Relaxed surfaces of BaLa2MnO5 (I4/mcm)

Miller indices refer to the conventional cell with roughly a = 7.0 Å, c = 11.8 Å. A slab's termination, or an adsorbate's site, needn't be the most stable one. Unless it was free, the lattice is the bulk crystal's, which may come from another functional.

A (112) slab (6 Ba, 12 La, 6 Mn and 30 O atoms), relaxed in r2SCAN+U:
54
Lattice="7.6748 0 0 0 9.7904 0 0 0 27.1106" pbc="T T F"
Mn 0.712 2.364 8.058
O 6.528 1.849 8.236
O 4.658 4.655 8.345
La 4.365 2.531 8.506
O 2.208 1.169 8.602
O 1.523 3.944 8.952
Ba 6.925 5.172 9.714
La 3.048 5.609 9.745
O 4.871 7.632 9.708
O 1.127 7.342 9.839
Ba 6.81 9.576 9.841
La 2.901 9.071 9.861
O 4.408 0.973 10.559
O 4.04 3.801 10.91
La 1.905 2.531 11.107
O 7.295 2.54 11.528
O 1.446 0.043 11.567
Mn 5.31 2.433 11.648
Mn 5.218 7.382 11.675
O 1.476 4.958 11.777
O 3.262 7.428 12.035
La 0.989 7.317 12.244
O 6.377 5.938 12.458
O 6.336 8.816 12.581
O 2.003 2.37 13.453
Ba 3.707 0.009 13.554
La 7.543 0.775 13.555
La 7.544 4.187 13.555
Ba 3.705 4.887 13.556
O 5.409 2.37 13.657
O 1.071 8.813 14.531
O 1.039 5.935 14.65
La 6.422 7.318 14.867
O 4.15 7.438 15.073
O 5.934 4.96 15.331
Mn 2.195 7.381 15.434
O 5.966 0.045 15.547
Mn 2.103 2.43 15.462
O 0.117 2.544 15.582
La 5.508 2.53 16.003
O 3.373 3.798 16.2
O 3.001 0.97 16.553
La 4.509 9.07 17.25
O 6.282 7.339 17.272
Ba 0.601 9.573 17.271
Ba 0.49 5.17 17.394
La 4.366 5.606 17.368
O 2.539 7.627 17.401
O 5.891 3.943 18.157
O 5.201 1.168 18.51
La 3.045 2.527 18.604
O 2.755 4.652 18.767
O 0.881 1.845 18.876
Mn 6.698 2.363 19.054

A (112) slab (6 Ba, 12 La, 6 Mn and 30 O atoms, net moment 2 μB), relaxed in r2SCAN+U with the first 21 atoms held:
54
Lattice="7.6748 0 0 0 9.7904 0 0 0 26.7865" pbc="T T F"
O 2.761 1.005 11.346
O 2.761 3.89 11.346
La 0.47 2.448 11.67
O 5.834 2.448 12.018
O 0 0 12.238
Mn 3.837 2.448 12.238
O 0 4.895 12.238
Mn 3.837 7.343 12.238
O 1.841 7.343 12.457
La 7.205 7.343 12.805
O 4.914 5.9 13.129
O 4.914 8.785 13.129
O 0.559 2.448 14.005
Ba 2.276 0 14.123
La 6.114 0.737 14.123
La 6.114 4.158 14.123
Ba 2.276 4.895 14.123
O 3.994 2.448 14.24
O 7.314 5.9 15.116
O 7.314 8.785 15.116
La 5.022 7.343 15.44
La 3.432 7.439 7.966
Mn 7.087 7.895 8.433
Mn 7.011 2.01 8.543
O 1.303 7.284 8.454
O 3.208 4.879 8.6
O 3.195 9.623 8.612
La 3.007 2.586 8.893
O 7.452 0.142 8.984
O 5.198 2.48 9.054
O 0.626 3.283 9.374
La 1.504 5.541 10.244
O 3.636 7.254 10.235
Ba 5.352 4.929 10.39
O 7.06 7.274 10.436
La 1.547 9.053 10.371
Ba 5.25 9.759 10.487
O 2.694 7.276 15.679
O 4.654 4.953 15.948
O 4.48 9.676 15.928
Mn 0.754 2.405 16.01
Mn 0.721 7.34 16.051
O 6.564 2.203 16.271
O 1.896 3.775 16.549
La 4.084 2.425 16.833
O 1.623 1.004 16.894
La 3.006 5.588 17.712
O 4.818 7.294 17.824
La 3.056 9.063 17.789
Ba 6.681 9.662 17.804
Ba 6.558 5.148 17.886
O 1.03 7.256 18.035
O 4.441 0.778 18.531
O 4.385 4.09 18.529

A (111) slab (10 Ba, 20 La, 10 Mn and 50 O atoms), relaxed in r2SCAN+U:
90
Lattice="9.7904 0 0 -4.8952 12.7955 0 0 0 27.107" pbc="T T F"
Mn -2.521 9.199 8.029
Ba 4.929 2.504 8.313
O 6.981 0.722 8.427
La 2.511 5.627 8.457
O -0.963 10.192 8.611
O 5.78 10.307 8.639
O 5.063 5.065 8.779
O -2.485 7.478 8.968
O 0.382 5.702 9.088
La 0.669 11.714 9.171
La 4.145 11.863 9.201
O 2.603 3.616 9.364
La 7.276 5.363 9.575
O 3.89 0.538 9.739
O 2.471 10.183 9.667
O 0.87 0.406 10.037
Mn 2.29 1.756 10.109
Mn 7.468 1.767 10.088
Ba -0.053 8.187 10.193
Ba 4.936 8.327 10.264
O 2.835 6.549 10.451
La -2.484 11.299 10.543
O 5.836 2.884 10.712
O -1.184 3.27 10.743
O 7.475 0.038 11.156
La 0.694 4.46 11.237
La 4.186 4.448 11.35
O 0.05 10.998 11.329
O 4.843 10.853 11.371
O 6.038 5.89 11.639
O -2.436 9.154 11.688
O -0.946 6.036 11.856
O 2.426 2.559 11.999
La 2.46 10.661 12.012
Ba 4.902 0.846 12.355
Mn 2.472 7.239 12.356
Mn -2.452 7.259 12.403
Ba -0.008 0.813 12.549
O -2.427 12.003 12.829
La 7.385 3.859 12.862
O 1.038 8.565 12.862
O 3.918 8.494 12.961
O 2.439 5.374 13.073
La -0.762 10.005 13.521
O 0 3.59 13.555
O 4.896 3.59 13.554
La 5.657 9.97 13.588
O 7.352 1.806 14.037
O 0.978 11.479 14.147
La 2.407 3.321 14.248
O 3.858 11.411 14.246
O -2.469 7.973 14.279
Ba 0.008 6.367 14.563
Mn -2.442 12.715 14.706
Ba 4.888 6.335 14.755
Mn 2.422 12.736 14.753
O 7.365 4.622 15.111
La 2.435 9.314 15.098
O 0.947 1.143 15.254
O -2.458 10.821 15.42
O 3.754 1.29 15.468
O 0.052 9.121 15.738
La 5.605 2.732 15.759
O 4.845 8.978 15.78
La -0.694 2.72 15.874
O 2.315 7.142 15.953
O 1.186 3.908 16.368
O 3.955 4.296 16.396
La -2.411 8.676 16.566
O 6.953 0.628 16.659
Ba -0.04 11.646 16.846
Ba 4.948 11.789 16.917
Mn 2.323 5.412 17.022
Mn 7.499 5.424 17
O -0.87 6.772 17.072
O 5.899 6.643 17.37
O 2.423 9.792 17.442
La 2.516 1.815 17.535
O 7.187 3.563 17.744
La 0.75 8.11 17.909
La 4.226 8.261 17.938
O -0.385 1.476 18.021
O -2.409 12.496 18.141
O 4.726 2.116 18.33
O -0.885 9.666 18.47
O 5.858 9.783 18.497
La 7.277 1.552 18.653
O 2.809 6.457 18.682
Ba 4.862 4.676 18.797
Mn -2.374 10.776 19.08

A (102) slab (10 Ba, 20 La, 10 Mn and 50 O atoms), relaxed in r2SCAN+U:
90
Lattice="6.9228 0 0 0 18.2062 0 0 0 26.3617" pbc="T T F"
La 1.909 0.926 7.955
La 5.018 10.029 7.953
O 1.293 3.147 8.111
O 5.635 12.251 8.11
O 4.188 7.809 8.28
O 2.739 16.911 8.28
Mn 0.086 4.463 8.752
Mn 6.842 13.565 8.752
O 0.067 0.059 8.879
Ba 3.365 4.556 8.891
O 6.86 9.163 8.879
Ba 3.562 13.658 8.89
O 3.906 1.574 8.974
O 3.022 10.678 8.974
O 1.029 6.145 9.262
O 5.898 15.247 9.262
La 2.154 8.3 9.379
La 4.773 17.402 9.379
La 5.633 7.386 10.108
La 1.294 16.488 10.108
O 5.757 4.546 10.241
O 1.171 13.649 10.241
O 2.189 0.274 10.888
Mn 3.393 1.876 10.889
O 4.738 9.377 10.888
Mn 3.534 10.979 10.889
Ba 6.887 1.878 11.038
O 3.51 6.424 10.952
Ba 0.04 10.981 11.038
O 3.418 15.527 10.952
O 2.392 3.609 11.268
O 4.535 12.712 11.268
O 1.164 8.324 11.521
O 5.763 17.427 11.522
La 1.27 5.647 11.739
La 5.657 14.749 11.739
La 4.712 4.738 12.412
La 2.215 13.84 12.412
O 4.417 2.126 12.618
O 2.511 11.229 12.618
O 6.03 6.658 12.655
O 0.898 15.761 12.655
O 0.002 3.838 13.181
Mn 0.011 8.39 13.181
Ba 3.517 8.39 13.181
O 0.002 12.942 13.181
Ba 3.41 17.493 13.181
Mn 6.916 17.493 13.181
O 0.898 1.018 13.707
O 2.511 5.55 13.743
O 6.03 10.121 13.707
O 4.417 14.653 13.743
La 2.215 2.939 13.95
La 4.712 12.042 13.95
La 5.657 2.031 14.623
La 1.27 11.133 14.623
O 1.164 8.456 14.841
O 5.763 17.559 14.84
O 4.535 4.068 15.094
O 2.392 13.17 15.093
Ba 0.04 5.799 15.324
Ba 6.887 14.901 15.323
O 3.418 1.253 15.409
O 3.51 10.356 15.409
Mn 3.534 5.8 15.473
O 4.738 7.403 15.473
Mn 3.393 14.903 15.472
O 2.189 16.506 15.474
O 1.171 3.131 16.121
O 5.757 12.234 16.121
La 1.294 0.291 16.254
La 5.633 9.393 16.254
La 2.154 8.48 16.983
La 4.773 17.584 16.982
O 5.898 1.532 17.1
O 1.029 10.635 17.1
O 3.022 6.102 17.388
O 3.906 15.206 17.388
Ba 3.562 3.122 17.471
O 6.86 7.616 17.483
Ba 3.365 12.223 17.471
O 0.067 16.721 17.483
Mn 6.842 3.215 17.61
Mn 0.086 12.317 17.61
O 4.188 8.971 18.082
O 2.739 18.075 18.082
O 5.635 4.529 18.252
O 1.293 13.632 18.251
La 5.018 6.751 18.409
La 1.909 15.854 18.407

A (101) slab (8 Ba, 16 La, 8 Mn and 40 O atoms), relaxed in r2SCAN+U with the first 30 atoms held:
72
Lattice="7.6748 0 0 -1.4303 12.3575 0 0 0 27.7479" pbc="T T F"
La 6.114 2.144 11.931
La 1.561 8.323 11.931
O 4.914 4.131 12.207
O 0.361 10.309 12.207
Ba 2.276 2.728 12.38
Mn 3.837 5.817 12.38
Ba 5.399 8.907 12.38
Mn -0.715 11.996 12.38
O 1.841 5.684 12.554
O 4.963 11.862 12.554
La -0.47 5.471 12.83
La 2.652 11.65 12.83
O 7.314 2.918 13.781
O 2.761 9.097 13.781
O 4.553 1.578 13.874
O 0 7.757 13.874
O 1.792 0.237 13.967
O 4.914 6.416 13.967
La 5.022 3.863 14.918
La 0.47 10.042 14.918
O 2.712 3.651 15.194
O 5.834 9.829 15.194
Ba 6.829 0.427 15.367
Mn 0.715 3.517 15.367
Ba 2.276 6.606 15.367
Mn 3.837 9.696 15.367
O -0.361 5.204 15.541
O 2.761 11.382 15.541
La 2.991 1.011 15.817
La 6.114 7.19 15.817
O 0.345 0.255 8.322
O 0.053 4.805 8.314
O 3.192 10.928 8.345
La 0.464 2.458 8.912
La 3.544 8.799 9.018
O 1.289 8.241 9.283
Mn 3.88 1.99 9.434
O 5.816 2.21 9.377
Mn -0.637 8.18 9.382
Ba 0.834 11.251 9.408
O 2.705 3.507 9.472
Ba 5.486 4.935 9.546
O 5.792 9.616 9.555
La 4.822 11.902 9.562
La 1.445 5.574 9.835
O 3.679 6.838 10.55
O 3.95 0.655 10.869
O -0.593 6.895 10.905
O 0.569 1.111 11.001
O -0.005 3.976 10.993
O 3.153 9.875 11.007
O 3.983 8.223 16.747
O -0.03 11.817 16.742
O 5.145 2.439 16.843
O 4.557 5.359 16.756
O 0.601 8.68 16.88
O 0.873 2.497 17.199
La 3.107 3.761 17.913
Ba 6.741 4.399 18.202
La 5.976 9.79 18.186
O 5.006 12.076 18.193
O 1.847 5.827 18.276
Mn 0.672 7.344 18.315
Ba 2.288 10.441 18.339
Mn 5.19 1.154 18.366
O 6.411 7.125 18.371
O 3.265 1.093 18.465
La 1.009 0.535 18.73
La 4.088 6.876 18.836
O 4.499 4.53 19.434
O 4.207 9.08 19.426
O -0.07 10.765 19.404
